Relaxed structures: P63/mmc BaAgSb(0001) on F-43m GaAs(111)B

6 cells of BaAgSb(0001) on 8 of GaAs(111)B, with [01-10] along [10-1]; the film is strained by −4.8% and −4.8% in the plane and +4.6% along its normal. The learned potential PET-MAD placed the film on the substrate, for up to three pairs of terminations. DFT then relaxed up to 6 Å on each side of the interface, with the rest of the substrate held and the rest of the film rigid, and the same atoms of each slab alone.

The interface (30 Ag, 56 As, 30 Ba, 56 Ga and 30 Sb atoms), relaxed in r2SCAN+rVV10:
202
Lattice="7.9899 0 0 0 13.8389 0 0 0 60.48" pbc="T T F"
Ga 3.992 2.481 7.325
Ga 2.153 5.671 7.321
Ga 5.836 5.673 7.326
Ga 7.987 9.4 7.325
Ga 1.841 12.592 7.326
Ga 6.148 12.59 7.321
As 7.987 0.291 7.409
As 1.741 3.31 7.406
As 6.244 3.308 7.408
As 3.992 7.21 7.409
As 2.249 10.227 7.408
As 5.736 10.229 7.406
As 0 6.915 7.469
As 3.995 13.834 7.469
Ga 0.002 0.004 9.89
Ga 1.993 3.455 9.888
Ga 5.999 3.454 9.89
Ga 3.997 6.924 9.89
Ga 2.004 10.374 9.89
Ga 5.988 10.374 9.888
Ga 3.998 -0.001 9.965
Ga 0.003 6.918 9.965
As 3.996 4.611 10.745
As 0.001 11.53 10.745
As 1.993 1.155 10.755
As 6.001 1.155 10.756
As 0.002 4.604 10.755
As 2.006 8.074 10.756
As 5.988 8.075 10.755
As 3.997 11.524 10.755
Ga 1.998 1.153 13.192
Ga 5.992 1.153 13.192
Ga 0 4.613 13.192
Ga 3.995 4.613 13.192
Ga 1.998 8.073 13.192
Ga 5.992 8.073 13.192
Ga 0 11.532 13.192
Ga 3.995 11.532 13.192
As 0 2.307 14.007
As 3.995 2.307 14.007
As 1.998 5.766 14.007
As 5.992 5.766 14.007
As 0 9.226 14.007
As 3.995 9.226 14.007
As 1.998 12.686 14.007
As 5.992 12.686 14.007
Ga 0 2.307 16.453
Ga 3.995 2.307 16.453
Ga 1.998 5.766 16.453
Ga 5.992 5.766 16.453
Ga 0 9.226 16.453
Ga 3.995 9.226 16.453
Ga 1.998 12.686 16.453
Ga 5.992 12.686 16.453
As 0 0 17.269
As 3.995 0 17.269
As 1.998 3.46 17.269
As 5.992 3.46 17.269
As 0 6.919 17.269
As 3.995 6.919 17.269
As 1.998 10.379 17.269
As 5.992 10.379 17.269
Ga 0 0 19.715
Ga 3.995 0 19.715
Ga 1.998 3.46 19.715
Ga 5.992 3.46 19.715
Ga 0 6.919 19.715
Ga 3.995 6.919 19.715
Ga 1.998 10.379 19.715
Ga 5.992 10.379 19.715
As 1.998 1.153 20.531
As 5.992 1.153 20.531
As 0 4.613 20.531
As 3.995 4.613 20.531
As 1.998 8.073 20.531
As 5.992 8.073 20.531
As 0 11.532 20.531
As 3.995 11.532 20.531
Ga 1.998 1.153 22.977
Ga 5.992 1.153 22.977
Ga 0 4.613 22.977
Ga 3.995 4.613 22.977
Ga 1.998 8.073 22.977
Ga 5.992 8.073 22.977
Ga 0 11.532 22.977
Ga 3.995 11.532 22.977
As 3.982 2.308 23.747
As 1.993 5.767 23.729
As 6.004 5.769 23.725
As 1.997 12.683 23.75
As 4.005 9.222 23.819
As 7.984 9.233 23.82
As 5.996 12.676 23.84
As 0.001 2.32 23.869
Ga 1.978 5.795 26.147
Ga 6.066 5.763 26.135
Ga 3.887 2.232 26.172
Ga 2.012 12.767 26.161
Ga 0.045 9.248 26.287
Ga 3.974 9.242 26.286
Ga 6.006 12.791 26.332
Ga 7.96 2.189 26.384
As 5.841 3.461 27.018
As 4.049 6.831 27.007
As 0.027 6.948 27.129
As 3.992 0.039 27.182
As 2.013 3.54 27.152
As 2.013 10.431 27.159
As 6 10.402 27.184
As 0.037 13.789 27.296
Ga 3.914 4.535 28.655
Ba 7.381 4.802 29.413
Ba 2.306 8.031 29.352
Ba 2.225 12.679 29.53
Ga 5.926 10.251 29.692
Ag 4.175 5.404 31.105
Sb 5.496 7.907 31.162
Sb 5.499 12.412 31.342
Ag 4.224 1.014 31.595
Ag 0.082 7.825 31.819
Ag 4.052 10.153 31.793
Ag 0.088 12.502 31.986
Ag 0.287 3.213 32.051
Sb 5.571 3.285 32.09
Sb 1.617 5.596 32.053
Sb 1.44 10.155 32.143
Sb 1.589 0.919 32.213
Ba 6.816 0.926 34.247
Ba 6.857 5.597 34.234
Ba 2.921 7.84 34.231
Ba 6.777 10.166 34.234
Ba 2.927 3.288 34.271
Ba 2.923 12.468 34.272
Ag 1.541 0.947 36.676
Sb 4.204 0.947 36.676
Sb 0.209 3.254 36.676
Ag 5.536 3.254 36.676
Ag 1.541 5.56 36.676
Sb 4.204 5.56 36.676
Sb 0.209 7.867 36.676
Ag 5.536 7.867 36.676
Ag 1.541 10.173 36.676
Sb 4.204 10.173 36.676
Sb 0.209 12.48 36.676
Ag 5.536 12.479 36.676
Ba 6.867 0.947 39.084
Ba 2.872 3.254 39.084
Ba 6.867 5.56 39.084
Ba 2.872 7.867 39.084
Ba 6.867 10.173 39.084
Ba 2.872 12.479 39.084
Sb 1.541 0.947 41.492
Ag 4.204 0.947 41.492
Ag 0.209 3.254 41.492
Sb 5.536 3.254 41.492
Sb 1.541 5.56 41.492
Ag 4.204 5.56 41.492
Ag 0.209 7.867 41.492
Sb 5.536 7.867 41.492
Sb 1.541 10.173 41.492
Ag 4.204 10.173 41.492
Ag 0.209 12.48 41.492
Sb 5.536 12.479 41.492
Ba 6.867 0.947 43.9
Ba 2.872 3.254 43.9
Ba 6.867 5.56 43.9
Ba 2.872 7.867 43.9
Ba 6.867 10.173 43.9
Ba 2.872 12.479 43.9
Ag 1.541 0.947 46.307
Sb 4.204 0.947 46.307
Sb 0.209 3.254 46.307
Ag 5.536 3.254 46.307
Ag 1.541 5.56 46.307
Sb 4.204 5.56 46.307
Sb 0.209 7.867 46.307
Ag 5.536 7.867 46.307
Ag 1.541 10.173 46.307
Sb 4.204 10.173 46.307
Sb 0.209 12.48 46.307
Ag 5.536 12.479 46.307
Ba 6.811 0.945 48.704
Ba 2.933 3.252 48.711
Ba 6.811 5.558 48.704
Ba 2.933 7.864 48.711
Ba 6.811 10.171 48.704
Ba 2.933 12.477 48.711
Sb 1.55 0.949 50.881
Sb 1.55 5.562 50.881
Sb 1.55 10.175 50.881
Ag 0.234 3.255 50.956
Ag 0.234 7.868 50.956
Ag 0.234 12.481 50.956
Ag 4.157 0.936 51.288
Sb 5.522 3.245 51.347
Ag 4.157 5.549 51.288
Sb 5.522 7.858 51.347
Ag 4.157 10.162 51.288
Sb 5.522 12.472 51.347
Ba 7.101 0.943 53.183
Ba 7.101 5.556 53.183
Ba 7.101 10.169 53.183

The strained slab of P63/mmc BaAgSb(0001) alone (30 Ag, 30 Ba and 30 Sb atoms), relaxed in r2SCAN+rVV10:
90
Lattice="7.9899 0 0 0 13.8389 0 0 0 38.4" pbc="T T F"
Ba 3.115 3.257 7.548
Ba 3.119 7.877 7.548
Ba 3.106 12.488 7.549
Sb 1.522 0.955 9.327
Sb 1.52 5.568 9.307
Sb 1.521 10.178 9.321
Ag 0.178 3.261 9.396
Ag 0.176 7.873 9.393
Ag 0.181 12.486 9.404
Ag 4.232 0.957 9.723
Ag 4.229 5.569 9.721
Ag 4.231 10.183 9.722
Sb 5.563 3.264 9.811
Sb 5.563 7.875 9.818
Sb 5.564 12.489 9.798
Ba 6.933 0.956 11.979
Ba 2.832 3.264 11.991
Ba 6.935 5.569 11.979
Ba 2.832 7.875 11.992
Ba 6.934 10.185 11.979
Ba 2.835 12.488 11.991
Ag 1.549 0.957 14.383
Sb 4.213 0.957 14.383
Sb 0.218 3.263 14.383
Ag 5.544 3.263 14.383
Ag 1.549 5.57 14.383
Sb 4.213 5.57 14.383
Sb 0.218 7.876 14.383
Ag 5.544 7.876 14.383
Ag 1.549 10.183 14.383
Sb 4.213 10.183 14.383
Sb 0.218 12.489 14.383
Ag 5.544 12.489 14.383
Ba 6.876 0.957 16.791
Ba 2.881 3.263 16.791
Ba 6.876 5.57 16.791
Ba 2.881 7.876 16.791
Ba 6.876 10.183 16.791
Ba 2.881 12.489 16.791
Sb 1.549 0.957 19.199
Ag 4.213 0.957 19.199
Ag 0.218 3.263 19.199
Sb 5.544 3.263 19.199
Sb 1.549 5.57 19.199
Ag 4.213 5.57 19.199
Ag 0.218 7.876 19.199
Sb 5.544 7.876 19.199
Sb 1.549 10.183 19.199
Ag 4.213 10.183 19.199
Ag 0.218 12.489 19.199
Sb 5.544 12.489 19.199
Ba 6.876 0.957 21.607
Ba 2.881 3.263 21.607
Ba 6.876 5.57 21.607
Ba 2.881 7.876 21.607
Ba 6.876 10.183 21.607
Ba 2.881 12.489 21.607
Ag 1.549 0.957 24.015
Sb 4.213 0.957 24.015
Sb 0.218 3.263 24.015
Ag 5.544 3.263 24.015
Ag 1.549 5.57 24.015
Sb 4.213 5.57 24.015
Sb 0.218 7.876 24.015
Ag 5.544 7.876 24.015
Ag 1.549 10.183 24.015
Sb 4.213 10.183 24.015
Sb 0.218 12.489 24.015
Ag 5.544 12.489 24.015
Ba 6.82 0.955 26.411
Ba 2.942 3.261 26.418
Ba 6.82 5.568 26.411
Ba 2.942 7.874 26.418
Ba 6.82 10.181 26.411
Ba 2.942 12.487 26.418
Sb 1.559 0.959 28.588
Sb 1.559 5.572 28.588
Sb 1.559 10.185 28.588
Ag 0.243 3.265 28.663
Ag 0.243 7.878 28.663
Ag 0.243 12.491 28.663
Ag 4.165 0.946 28.995
Ag 4.165 5.559 28.995
Ag 4.165 10.172 28.995
Sb 5.531 3.255 29.054
Sb 5.531 7.868 29.054
Sb 5.531 12.481 29.054
Ba 7.11 0.953 30.89
Ba 7.11 5.566 30.89
Ba 7.11 10.179 30.89

The interface (30 Ag, 56 As, 30 Ba, 56 Ga and 30 Sb atoms), relaxed in r2SCAN+rVV10:
202
Lattice="7.9899 0 0 0 13.8389 0 0 0 61.44" pbc="T T F"
As 5.987 5.761 6.588
As 1.992 12.681 6.588
Ga 5.987 3.704 8.146
Ga 1.992 10.624 8.146
Ga 4.208 6.794 8.155
Ga 7.767 6.79 8.157
Ga 0.213 13.713 8.155
Ga 3.772 13.71 8.157
As 5.984 1.148 8.675
As 1.989 8.068 8.675
Ga 1.994 3.463 9.03
Ga 5.989 10.382 9.03
As 1.994 1.129 9.294
As 4.017 4.624 9.298
As 7.96 4.619 9.295
As 5.988 8.049 9.294
As 0.022 11.543 9.298
As 3.965 11.538 9.295
Ga 5.992 1.155 11.392
Ga 1.997 8.075 11.392
Ga 1.997 1.166 11.716
Ga 0.011 4.606 11.716
Ga 3.985 4.607 11.719
Ga 5.992 8.085 11.716
Ga 4.006 11.526 11.716
Ga 7.98 11.526 11.719
As 0 2.307 12.45
As 3.995 2.307 12.45
As 1.998 5.766 12.45
As 5.992 5.766 12.45
As 0 9.226 12.45
As 3.995 9.226 12.45
As 1.998 12.686 12.45
As 5.992 12.686 12.45
Ga 0 2.307 14.897
Ga 3.995 2.307 14.897
Ga 1.998 5.766 14.897
Ga 5.992 5.766 14.897
Ga 0 9.226 14.897
Ga 3.995 9.226 14.897
Ga 1.998 12.686 14.897
Ga 5.992 12.686 14.897
As 0 0 15.712
As 3.995 0 15.712
As 1.998 3.46 15.712
As 5.992 3.46 15.712
As 0 6.919 15.712
As 3.995 6.919 15.712
As 1.998 10.379 15.712
As 5.992 10.379 15.712
Ga 0 0 18.159
Ga 3.995 0 18.159
Ga 1.998 3.46 18.159
Ga 5.992 3.46 18.159
Ga 0 6.919 18.159
Ga 3.995 6.919 18.159
Ga 1.998 10.379 18.159
Ga 5.992 10.379 18.159
As 1.998 1.153 18.974
As 5.992 1.153 18.974
As 0 4.613 18.974
As 3.995 4.613 18.974
As 1.998 8.073 18.974
As 5.992 8.073 18.974
As 0 11.532 18.974
As 3.995 11.532 18.974
Ga 1.998 1.153 21.42
Ga 5.992 1.153 21.42
Ga 0 4.613 21.42
Ga 3.995 4.613 21.42
Ga 1.998 8.073 21.42
Ga 5.992 8.073 21.42
Ga 0 11.532 21.42
Ga 3.995 11.532 21.42
As 0 2.307 22.236
As 3.995 2.307 22.236
As 1.998 5.766 22.236
As 5.992 5.766 22.236
As 0 9.226 22.236
As 3.995 9.226 22.236
As 1.998 12.686 22.236
As 5.992 12.686 22.236
Ga 0.021 2.345 24.686
Ga 3.979 2.321 24.692
Ga 2.032 5.77 24.654
Ga 6.02 5.793 24.687
Ga 0.017 9.196 24.685
Ga 4.019 9.156 24.683
Ga 1.987 12.703 24.692
Ga 5.955 12.702 24.712
As 7.967 0.019 25.422
As 2.003 3.502 25.524
As 5.996 3.481 25.499
As 0.056 6.894 25.508
As 4.022 6.889 25.531
As 2.043 10.371 25.465
As 5.984 10.363 25.507
As 3.948 0.017 25.603
Ga 7.904 0.11 27.814
Ga 6.493 9.914 27.841
Ga 1.694 10.025 27.831
Ga 5.529 3.336 27.877
Ga 3.787 0.665 27.998
Ga 1.902 3.823 27.973
Ga 0.281 6.681 27.96
Ga 4.122 6.833 27.989
As 0.051 11.554 28.789
As 1.698 1.451 28.939
As 6.18 7.793 28.925
As 5.965 1.196 28.965
As 2.178 7.978 28.974
As 3.984 4.667 29.116
Ba 0.003 4.427 30.994
Ba 0.072 9.188 31.212
Ba 0.018 13.679 31.315
Ag 5.156 4.486 33.219
Ag 5.177 9.071 33.339
Sb 6.559 6.762 33.425
Ag 5.175 13.715 33.388
Sb 6.538 2.201 33.491
Ag 1.229 6.786 33.51
Ag 1.217 2.175 33.566
Sb 2.549 4.477 33.626
Sb 6.528 11.39 33.574
Ag 1.219 11.393 33.67
Sb 2.572 9.086 33.775
Sb 2.564 13.706 33.769
Ba 3.926 2.2 35.922
Ba 7.859 4.488 35.925
Ba 3.939 6.754 35.906
Ba 7.839 9.059 35.953
Ba 3.927 11.392 35.97
Ba 7.84 13.72 35.97
Sb 1.222 2.169 38.398
Ag 6.548 2.169 38.398
Ag 2.553 4.476 38.398
Sb 5.217 4.476 38.398
Sb 1.222 6.782 38.398
Ag 6.548 6.782 38.398
Ag 2.553 9.089 38.398
Sb 5.217 9.089 38.398
Sb 1.222 11.395 38.398
Ag 6.548 11.395 38.398
Ag 2.553 13.702 38.398
Sb 5.217 13.702 38.398
Ba 3.885 2.169 40.806
Ba 7.88 4.476 40.806
Ba 3.885 6.782 40.806
Ba 7.88 9.089 40.806
Ba 3.885 11.395 40.806
Ba 7.88 13.702 40.806
Ag 1.222 2.169 43.213
Sb 6.548 2.169 43.213
Sb 2.553 4.476 43.213
Ag 5.217 4.476 43.213
Ag 1.222 6.782 43.213
Sb 6.548 6.782 43.213
Sb 2.553 9.089 43.213
Ag 5.217 9.089 43.213
Ag 1.222 11.395 43.213
Sb 6.548 11.395 43.213
Sb 2.553 13.702 43.213
Ag 5.217 13.702 43.213
Ba 3.885 2.169 45.621
Ba 7.88 4.476 45.621
Ba 3.885 6.782 45.621
Ba 7.88 9.089 45.621
Ba 3.885 11.395 45.621
Ba 7.88 13.702 45.621
Sb 1.222 2.169 48.029
Ag 6.548 2.169 48.029
Ag 2.553 4.476 48.029
Sb 5.217 4.476 48.029
Sb 1.222 6.782 48.029
Ag 6.548 6.782 48.029
Ag 2.553 9.089 48.029
Sb 5.217 9.089 48.029
Sb 1.222 11.395 48.029
Ag 6.548 11.395 48.029
Ag 2.553 13.702 48.029
Sb 5.217 13.702 48.029
Ba 3.829 2.167 50.426
Ba 7.941 4.474 50.432
Ba 3.829 6.78 50.426
Ba 7.941 9.087 50.432
Ba 3.829 11.393 50.426
Ba 7.941 13.7 50.432
Sb 6.558 2.171 52.603
Sb 6.558 6.784 52.603
Sb 6.558 11.397 52.603
Ag 5.242 4.477 52.678
Ag 5.242 9.09 52.678
Ag 5.242 13.703 52.678
Ag 1.174 2.158 53.009
Ag 1.174 6.771 53.009
Ag 1.174 11.384 53.009
Sb 2.54 4.468 53.069
Sb 2.54 9.081 53.069
Sb 2.54 13.694 53.069
Ba 4.119 2.165 54.905
Ba 4.119 6.778 54.905
Ba 4.119 11.391 54.905
